Relaxed structures: Ca2Pd6Sb3

In Ca2Pd6Sb3, one Sb atom in 9 was replaced by In or Bi. All runs used one cell of 33 atoms, in which the atoms and the lattice relaxed.

Ca2Pd6Sb3 (P31m), relaxed in r2SCAN (our DFT code):
{"group": "P31m", "cell": {"a": 7.677, "c": 4.521}, "sites": [["Ca", "2b", "1/3", "2/3", 0], ["Pd", "3c", 0, 0.2065, 0.0001], ["Pd", "3c", 0, 0.7149, 0.4998], ["Sb", "3c", 0, 0.3774, 0.5001]]}

Ca2Pd6Sb3 (P31m), relaxed in PBEsol (our DFT code):
{"group": "P31m", "cell": {"a": 7.6, "c": 4.466}, "sites": [["Ca", "2b", "1/3", "2/3", 0], ["Pd", "3c", 0, 0.2785, 0.5001], ["Pd", "3c", 0, 0.7938, 0], ["Sb", "3c", 0, 0.6174, 0.4999]]}

Ca2Pd6Sb3 (P31m), relaxed in OFR2 (VASP):
{"group": "P31m", "cell": {"a": 7.628, "c": 4.473}, "sites": [["Ca", "2b", "1/3", "2/3", 0.0001], ["Pd", "3c", 0, 0.2829, 0.5001], ["Pd", "3c", 0, 0.7945, 0], ["Sb", "3c", 0, 0.6205, 0.4999]]}

Ca2Pd6Sb3 (started in P31m), relaxed in HSE06 (our DFT code):
{"group": "P-62m", "cell": {"a": 7.636, "c": 4.578}, "sites": [["Ca", "2c", "1/3", "2/3", 0], ["Pd", "3f", 0, 0.7888, 0], ["Pd", "3g", 0, 0.2842, 0.5], ["Sb", "3g", 0, 0.6228, 0.5]]}

In substituting for Sb in Ca2Pd6Sb3 (P31m), 1 in 9, relaxed in r2SCAN (our DFT code):
33
Lattice="7.6524 -0.0134 4.5269 -3.8353 6.643 4.5227 -3.8146 -6.6338 4.5269" pbc="T T T"
Pd -1.113 -1.881 2.263
Pd 2.185 0.023 2.263
Pd -1.01 1.75 2.287
Pd -3.022 -5.254 4.523
Ca 0.013 -4.415 4.525
Ca 3.817 -2.218 4.525
Pd 0.79 -1.368 4.522
Pd -1.598 0.004 4.542
Pd 6.061 -0.009 4.523
Pd 0.795 1.386 4.542
Pd -3.041 5.268 4.491
Ca -3.847 2.206 4.556
Ca 0.013 4.434 4.556
Pd 2.735 -4.738 6.777
Sb -2.366 -4.098 6.79
Sb 1.445 -2.502 6.802
Pd -1.076 -1.85 6.788
Pd -5.541 -0.027 6.786
Sb -2.94 -0.004 6.796
Pd 2.14 0.007 6.788
Sb 4.732 0 6.79
Pd -1.099 1.904 6.782
Sb 1.473 2.545 6.796
Sb -2.402 4.161 6.766
Pd 2.794 4.785 6.786
Ca -0.01 -4.439 9.022
Ca 3.85 -2.211 9.022
Pd -1.579 -0.001 9.04
Pd 0.79 1.367 9.04
Pd 0.804 -1.393 9.083
In 1.522 -2.636 11.317
Sb -2.878 0.001 11.307
Sb 1.438 2.493 11.307

In substituting for Sb in Ca2Pd6Sb3 (P31m), 1 in 9, relaxed in PBEsol (our DFT code):
33
Lattice="7.5537 -0.0096 4.4899 -3.7836 6.5534 4.4872 -3.7685 -6.5465 4.4899" pbc="T T T"
Pd -1.068 -1.795 2.241
Pd 2.089 0.028 2.241
Pd -0.95 1.646 2.261
Pd -2.982 -5.179 4.481
Ca 0.012 -4.356 4.494
Ca 3.766 -2.189 4.494
Pd 0.778 -1.347 4.488
Pd -1.587 0.008 4.509
Pd 5.976 -0.007 4.481
Pd 0.786 1.379 4.509
Ca -3.789 2.184 4.517
Ca 0.004 4.373 4.517
Pd -2.996 5.189 4.464
Pd 2.74 -4.746 6.721
Sb -2.316 -3.997 6.734
Sb 1.451 -2.514 6.74
Pd -1.031 -1.764 6.739
Pd -5.565 -0.039 6.731
Sb -2.961 0 6.743
Pd 2.043 0.011 6.739
Sb 4.619 0.007 6.734
Pd -1.053 1.823 6.732
Sb 1.48 2.564 6.743
Sb -2.347 4.064 6.722
Pd 2.817 4.8 6.731
Ca -0.014 -4.376 8.946
Ca 3.796 -2.176 8.946
Pd 0.796 -1.379 8.998
Pd -1.568 0.002 8.968
Pd 0.783 1.359 8.968
In 1.536 -2.66 11.221
Sb -2.895 -0.012 11.215
Sb 1.458 2.501 11.215

In substituting for Sb in Ca2Pd6Sb3 (P31m), 1 in 9, relaxed in OFR2 (VASP):
33
Lattice="7.599 -0.0146 4.4835 -3.8103 6.5997 4.4805 -3.7868 -6.5882 4.4835" pbc="T T T"
Pd -1.094 -1.85 2.24
Pd 2.148 0.022 2.24
Pd -0.993 1.72 2.263
Pd -3.024 5.238 4.45
Pd -3.002 -5.224 4.477
Ca 0.015 -4.385 4.484
Ca 3.79 -2.205 4.484
Pd 0.781 -1.352 4.48
Pd -1.581 0.005 4.5
Pd 6.025 -0.012 4.477
Pd 0.786 1.372 4.5
Ca -3.816 2.194 4.511
Ca 0.008 4.402 4.511
Pd 2.729 -4.726 6.711
Sb -2.341 -4.056 6.725
Sb 1.443 -2.5 6.736
Pd -1.061 -1.82 6.726
Pd -5.53 -0.026 6.721
Sb -2.939 -0.001 6.732
Pd 2.107 0.008 6.726
Sb 4.683 -0.001 6.725
Pd -1.083 1.876 6.719
Sb 1.47 2.545 6.732
Sb -2.378 4.119 6.705
Pd 2.788 4.776 6.721
Ca -0.008 -4.408 8.937
Ca 3.822 -2.197 8.937
Pd 0.794 -1.376 8.994
Pd -1.564 0.001 8.955
Pd 0.781 1.355 8.955
In 1.521 -2.635 11.207
Sb -2.879 -0.001 11.199
Sb 1.44 2.493 11.199

In substituting for Sb in Ca2Pd6Sb3 (P31m), 1 in 9, relaxed in HSE06 (our DFT code):
33
Lattice="7.6214 0.0082 4.5853 -3.8013 6.5841 4.5814 -3.8179 -6.5962 4.5853" pbc="T T T"
Pd -1.111 -1.867 2.291
Pd 2.173 0.029 2.291
Pd -0.971 1.682 2.306
Pd -3.014 -5.182 4.583
Ca -0.007 -4.381 4.584
Ca 3.798 -2.184 4.584
Pd 0.798 -1.383 4.576
Pd -1.631 0.014 4.6
Pd 5.995 0.019 4.583
Pd 0.803 1.42 4.6
Ca -3.839 2.19 4.624
Ca 0.023 4.42 4.624
Pd -3 5.196 4.558
Pd 2.724 -4.718 6.867
Sb -2.37 -4.065 6.879
Sb 1.437 -2.49 6.884
Pd -1.063 -1.832 6.87
Pd -5.52 -0.047 6.874
Sb -2.926 -0.012 6.884
Pd 2.118 0.004 6.87
Sb 4.706 0.02 6.879
Pd -1.079 1.869 6.882
Sb 1.474 2.528 6.884
Sb -2.38 4.123 6.854
Pd 2.801 4.757 6.874
Ca -0.037 -4.399 9.131
Ca 3.828 -2.167 9.131
Pd 0.817 -1.416 9.191
Pd -1.608 -0.002 9.159
Pd 0.805 1.391 9.159
In 1.522 -2.636 11.466
Sb -2.864 -0.005 11.454
Sb 1.436 2.478 11.454

Bi substituting for Sb in Ca2Pd6Sb3 (P31m), 1 in 9, relaxed in r2SCAN (our DFT code):
33
Lattice="7.6952 0.0026 4.5287 -3.8453 6.6603 4.5286 -3.8499 -6.663 4.5287" pbc="T T T"
Pd -1.104 -1.905 2.275
Pd 2.201 0.004 2.275
Pd -1.012 1.752 2.263
Pd -3.056 -5.276 4.521
Ca -3.827 -2.21 4.508
Pd 0.788 -1.365 4.524
Pd -1.598 0.008 4.533
Pd 6.097 0.008 4.521
Pd 0.792 1.388 4.533
Ca 3.828 2.209 4.508
Ca -3.873 2.197 4.564
Ca 0.033 4.452 4.564
Pd -3.066 5.311 4.562
Pd 2.739 -4.744 6.797
Sb -2.375 -4.148 6.788
Sb 1.445 -2.503 6.786
Pd -1.101 -1.897 6.787
Pd -5.492 0.033 6.792
Sb -2.903 -0.004 6.799
Pd 2.193 0.005 6.787
Sb 4.78 -0.017 6.788
Pd -1.098 1.902 6.791
Sb 1.454 2.512 6.799
Sb -2.396 4.15 6.793
Pd 2.717 4.772 6.792
Pd 0.782 -1.355 9.029
Ca -3.848 2.227 9.044
Ca -0.005 4.446 9.044
Pd -1.59 0.01 9.06
Pd 0.787 1.382 9.06
Bi 1.486 -2.573 11.328
Sb -2.905 0.02 11.318
Sb 1.435 2.526 11.318

Bi substituting for Sb in Ca2Pd6Sb3 (P31m), 1 in 9, relaxed in PBEsol (our DFT code):
33
Lattice="7.6161 0.0058 4.4769 -3.8027 6.5865 4.4763 -3.813 -6.5928 4.4769" pbc="T T T"
Pd -1.07 -1.838 2.248
Pd 2.127 0.008 2.248
Pd -0.96 1.663 2.236
Pd -3.021 -5.225 4.468
Ca -0.005 -4.38 4.465
Ca -3.787 -2.186 4.455
Ca 3.796 -2.186 4.465
Pd 0.778 -1.347 4.473
Pd -1.582 0.006 4.484
Pd 6.035 0.004 4.468
Pd 0.786 1.373 4.484
Ca -3.836 2.174 4.511
Ca 3.786 2.187 4.455
Ca 0.036 4.409 4.511
Pd -3.03 5.248 4.5
Pd 2.733 -4.734 6.721
Sb -2.332 -4.066 6.711
Sb 1.447 -2.506 6.712
Pd -1.066 -1.827 6.712
Pd -5.496 0.02 6.71
Sb -2.918 -0.001 6.723
Pd 2.115 0.01 6.712
Sb 4.687 -0.014 6.711
Pd -1.062 1.839 6.712
Sb 1.46 2.527 6.723
Sb -2.352 4.074 6.713
Pd 2.73 4.77 6.71
Pd 0.775 -1.342 8.936
Pd -1.572 0.011 8.954
Pd 0.777 1.367 8.954
Bi 1.501 -2.6 11.199
Sb -2.913 0.02 11.186
Sb 1.44 2.532 11.186

Bi substituting for Sb in Ca2Pd6Sb3 (P31m), 1 in 9, relaxed in OFR2 (VASP):
33
Lattice="7.6461 0.0059 4.4812 -3.8181 6.6132 4.4814 -3.8281 -6.6188 4.4812" pbc="T T T"
Pd -1.089 -1.877 2.25
Pd 2.17 0.005 2.25
Pd -0.993 1.721 2.239
Pd -3.04 -5.25 4.473
Ca -0.006 -4.401 4.469
Ca -3.803 -2.195 4.461
Ca 3.814 -2.195 4.469
Pd 0.778 -1.348 4.477
Pd -1.58 0.008 4.487
Pd 6.067 0.008 4.473
Pd 0.783 1.372 4.487
Ca -3.848 2.185 4.514
Ca 3.803 2.196 4.461
Ca 0.032 4.424 4.514
Pd -3.047 5.277 4.51
Pd 2.729 -4.726 6.728
Sb -2.355 -4.106 6.717
Sb 1.442 -2.498 6.716
Pd -1.086 -1.869 6.716
Pd -5.476 0.027 6.72
Sb -2.901 -0.003 6.729
Pd 2.161 0.006 6.716
Sb 4.733 -0.014 6.717
Pd -1.081 1.873 6.719
Sb 1.453 2.511 6.729
Sb -2.372 4.108 6.722
Pd 2.715 4.756 6.72
Pd 0.773 -1.339 8.937
Pd -1.573 0.01 8.965
Pd 0.778 1.367 8.965
Bi 1.485 -2.573 11.208
Sb -2.902 0.019 11.199
Sb 1.434 2.523 11.199

Bi substituting for Sb in Ca2Pd6Sb3 (P31m), 1 in 9, relaxed in HSE06 (our DFT code):
33
Lattice="7.6626 0.0184 4.5875 -3.8153 6.6083 4.5874 -3.8473 -6.6268 4.5875" pbc="T T T"
Pd -1.099 -1.891 2.306
Pd 2.187 0.006 2.306
Pd -0.997 1.728 2.292
Pd -3.038 -5.212 4.579
Ca -0.018 -4.399 4.573
Ca 3.819 -2.184 4.573
Pd 0.799 -1.384 4.584
Pd -1.63 0.01 4.592
Pd 6.033 0.025 4.579
Pd 0.806 1.416 4.592
Ca -3.855 2.185 4.625
Ca 0.036 4.431 4.625
Pd -3.024 5.238 4.625
Pd 2.729 -4.726 6.886
Sb -2.379 -4.127 6.875
Sb 1.437 -2.489 6.871
Pd -1.094 -1.888 6.876
Pd -5.468 0.017 6.88
Sb -2.886 -0.009 6.888
Pd 2.182 0.004 6.876
Sb 4.763 -0.003 6.875
Pd -1.08 1.871 6.88
Sb 1.451 2.495 6.888
Sb -2.376 4.116 6.884
Pd 2.719 4.744 6.88
Pd 0.795 -1.378 9.142
Ca -0.037 -4.416 9.151
Ca 3.843 -2.176 9.151
Pd -1.62 0.008 9.178
Pd 0.803 1.407 9.178
Bi 1.474 -2.553 11.475
Sb -2.892 0.014 11.465
Sb 1.433 2.511 11.465
